Relaxed surfaces of K3BSe3 (P21/m)

Miller indices refer to the conventional cell with roughly a = 5.9 Å, b = 11.5 Å, c = 6.6 Å, beta = 92.6°. A slab's termination, or an adsorbate's site, needn't be the most stable one. Unless it was free, the lattice is the bulk crystal's, which may come from another functional.

A (001) slab (4 B, 12 K and 12 Se atoms), relaxed in r2SCAN+rVV10:
28
Lattice="5.5958 0 0 0 11.1229 0 0 0 28.792" pbc="T T F"
K 4.292 2.781 7.865
Se 1.224 1.056 8.892
Se 1.224 4.505 8.892
B 1.791 2.781 9.655
K 3.963 5.978 10.065
K 3.963 10.706 10.065
Se 3.186 2.781 11.071
Se 1.974 8.342 11.133
K 1.195 0.369 12.248
K 1.195 5.192 12.248
B 3.328 8.342 12.556
Se 3.965 6.644 13.338
Se 3.965 10.041 13.338
K 3.826 2.781 14.289
K 0.931 8.342 14.503
Se 0.793 1.082 15.454
Se 0.793 4.479 15.454
B 1.43 2.781 16.236
K 3.562 5.931 16.544
K 3.562 10.754 16.544
Se 2.784 2.781 17.659
Se 1.571 8.342 17.721
K 0.795 0.417 18.727
K 0.795 5.145 18.727
B 2.967 8.342 19.137
Se 3.534 6.617 19.9
Se 3.534 10.067 19.9
K 0.466 8.342 20.927

A (012) slab (8 B, 24 K and 24 Se atoms), relaxed in r2SCAN+rVV10:
56
Lattice="5.5958 0 0 -0.4191 23.184 0 0 0 29.8226" pbc="T T F"
K 4.386 2.728 7.881
Se 1.352 4.622 8.369
K 4.084 6.46 9.056
Se 1.287 1.318 9.361
Se 1.949 8.834 9.482
B 1.884 3.18 9.599
K 1.055 11.819 9.707
B 3.273 9.292 10.836
K 4.013 0.227 10.877
Se 3.272 3.57 10.97
K 3.862 14.963 11.025
Se 3.865 11.163 11.148
K 1.211 6.154 11.412
Se 0.804 17.031 11.398
Se 3.941 7.908 12.087
K 3.537 18.82 12.105
Se 0.831 13.777 12.469
Se 1.579 21.412 12.519
B 1.402 15.657 12.665
K 1.221 1.592 12.758
K 0.911 9.735 12.774
B 2.923 21.789 13.902
K 3.822 4.557 14.042
K 3.572 12.689 14.014
Se 2.787 16.085 14.015
Se 3.969 0.451 14.216
K 0.778 18.715 14.436
Se 0.781 6.505 14.717
Se 3.557 20.356 15.106
K 3.561 8.146 15.387
Se 0.788 3.226 15.607
Se 1.551 10.776 15.807
K 0.766 14.172 15.809
K 0.517 22.304 15.781
B 1.416 5.072 15.92
K 3.427 17.126 17.049
K 3.536 2.085 17.064
B 2.937 11.204 17.158
Se 2.759 5.449 17.304
Se 3.507 13.084 17.354
K 0.801 8.041 17.718
Se 0.398 18.953 17.736
Se 3.534 9.83 18.424
K 3.128 20.707 18.41
Se 0.474 15.698 18.675
K 0.476 11.898 18.798
Se 1.485 0.107 18.852
K 0.745 3.45 18.946
B 1.066 17.57 18.986
K 3.283 15.042 20.116
B 2.874 0.497 20.223
Se 2.389 18.027 20.341
Se 3.471 2.359 20.462
K 0.255 20.402 20.767
Se 2.986 22.239 21.453
K 0.371 0.949 21.942

A (010) slab (2 B, 6 K and 6 Se atoms), relaxed in r2SCAN+rVV10:
14
Lattice="5.5958 0 0 -0.4191 6.5287 0 0 0 25.9173" pbc="T T F"
K 0.399 3.725 8.238
Se 1.404 0.625 8.552
Se 3.094 3.193 10.069
B 1.855 1.636 10.168
K 3.851 6.412 10.227
Se 1.188 1.071 11.934
K 1.23 4.375 12.597
K 3.947 2.153 13.32
Se 3.988 5.457 13.984
K 1.326 0.117 15.69
B 3.321 4.893 15.749
Se 2.083 3.336 15.848
Se 3.773 5.904 17.365
K 4.777 2.804 17.679

A (100) slab (4 B, 12 K and 12 Se atoms), relaxed in r2SCAN+rVV10:
28
Lattice="6.5422 0 0 0 11.1229 0 0 0 24.1605" pbc="T T F"
Se 1.218 6.623 7.79
Se 1.218 10.061 7.79
K 4.507 6.042 7.875
K 4.507 10.642 7.875
K 0.591 2.781 7.994
B 1.921 8.342 8.423
Se 3.719 2.781 8.505
Se 3.305 8.342 9.874
B 4.909 2.781 10.091
K 2.272 0.325 10.59
K 2.272 5.236 10.59
K 6.461 8.342 10.719
Se 5.578 1.074 10.781
Se 5.578 4.488 10.781
K 0.081 2.781 13.441
Se 0.964 6.635 13.379
Se 0.964 10.049 13.379
K 4.27 5.887 13.571
K 4.27 10.798 13.571
B 1.633 8.342 14.069
Se 3.237 2.781 14.286
B 4.621 2.781 15.737
Se 2.823 8.342 15.655
K 5.951 8.342 16.167
K 2.036 0.481 16.285
K 2.036 5.081 16.285
Se 5.324 1.062 16.371
Se 5.324 4.5 16.371

A (011) slab (4 B, 12 K and 12 Se atoms), relaxed in r2SCAN+rVV10 with the first 10 atoms held:
28
Lattice="5.5958 0 0 -0.4191 12.8974 0 0 0 25.2826" pbc="T T F"
K 1.192 6.684 10.983
Se 3.221 4.045 11.224
Se 3.959 8.49 11.17
K 0.922 10.543 11.309
K 3.985 0.757 11.872
K 1.192 2.548 13.41
K 3.836 5.659 13.974
Se 0.799 7.712 14.113
Se 1.537 12.157 14.059
K 3.566 9.518 14.3
K 1.067 11.763 7.916
Se 1.308 4.376 8.411
Se 1.962 8.784 8.42
K 4.323 2.35 8.496
K 4.052 6.336 8.616
Se 3.868 11.442 9.476
B 3.293 9.542 9.627
B 1.863 3.321 9.972
Se 1.267 1.446 10.178
Se 3.91 1.859 15.104
B 2.894 12.882 15.31
B 1.465 6.66 15.656
Se 0.89 4.76 15.806
K 0.706 9.867 16.666
K 0.854 0.954 16.786
Se 2.795 7.418 16.863
Se 3.45 11.827 16.871
K 3.69 4.439 17.366

A (11-1) slab (6 B, 18 K and 18 Se atoms), relaxed in r2SCAN+rVV10:
42
Lattice="8.332 0 0 -3.4766 11.9559 0 0 0 27.612" pbc="T T F"
K 3.877 0.44 8.112
K 3.904 10.116 8.137
Se -2.116 7.826 8.333
Se 0.971 9.167 9.029
B -1.001 9.294 8.985
K 0.298 5.911 9.197
Se 6.625 1.084 9.692
Se -1.857 10.9 9.761
Se 3.723 2.859 10.214
B 5.692 2.699 10.34
K 4.254 6.115 10.295
Se 6.727 4.162 11.157
K 0.846 2.029 11.475
K 0.739 11.724 11.591
K -0.932 8.28 11.898
K 4.135 10.649 12.044
Se 1.566 6.137 12.328
B 2.567 7.664 13.053
K 4.08 4.168 13.312
Se 4.527 7.565 13.278
Se 1.595 9.253 13.7
Se -1.595 11.442 13.912
Se 7.282 1.175 14.334
K -0.603 4.572 14.3
B 0.91 1.076 14.559
Se 1.911 2.602 15.284
K 4.197 10.046 15.568
K 4.408 0.46 15.714
K -0.739 8.972 16.021
K 2.63 6.71 16.137
Se 5.082 4.578 16.455
K 7.555 2.624 17.317
B 6.116 6.041 17.272
Se -0.246 5.881 17.398
Se 5.184 7.656 17.92
Se 1.857 9.796 17.85
K 3.178 2.829 18.415
B 1.001 11.401 18.627
Se -0.971 11.529 18.583
Se 5.593 0.914 19.279
K -0.4 8.3 19.5
K 4.428 10.58 19.475

A (10-1) slab (6 B, 18 K and 18 Se atoms), relaxed in r2SCAN+rVV10:
42
Lattice="8.332 0 0 0 11.1229 0 0 0 27.9055" pbc="T T F"
K 3.969 5.685 7.956
K 3.969 10.999 7.956
K 7.494 8.342 8.829
Se 3.73 2.781 9.119
Se 6.678 1.06 9.233
B 5.718 2.781 9.197
Se 6.678 4.501 9.233
B 2.56 8.342 9.843
Se 4.536 8.342 9.814
Se 1.593 6.638 9.917
Se 1.593 10.047 9.917
K 0.809 2.781 10.381
K 4.175 0.432 11.411
K 4.175 5.129 11.411
K 7.651 5.881 12.177
K 7.651 10.803 12.177
K 2.569 8.342 12.922
Se 7.256 2.781 13.458
Se 1.881 1.084 13.687
B 0.886 2.781 13.652
Se 1.881 4.478 13.687
Se 5.072 6.645 14.218
Se 5.072 10.039 14.218
B 6.067 8.342 14.254
Se 8.029 8.342 14.448
K 4.385 2.781 14.983
K 7.634 0.32 15.728
K 7.634 5.242 15.728
K 2.778 5.993 16.494
K 2.778 10.691 16.494
K 6.144 8.342 17.525
Se 5.36 1.076 17.989
Se 5.36 4.485 17.989
Se 2.417 2.781 18.092
B 4.393 2.781 18.062
Se 0.275 6.622 18.672
B 1.236 8.342 18.708
Se 0.275 10.063 18.672
Se 3.224 8.342 18.787
K 7.792 2.781 19.076
K 2.985 0.124 19.95
K 2.985 5.438 19.95
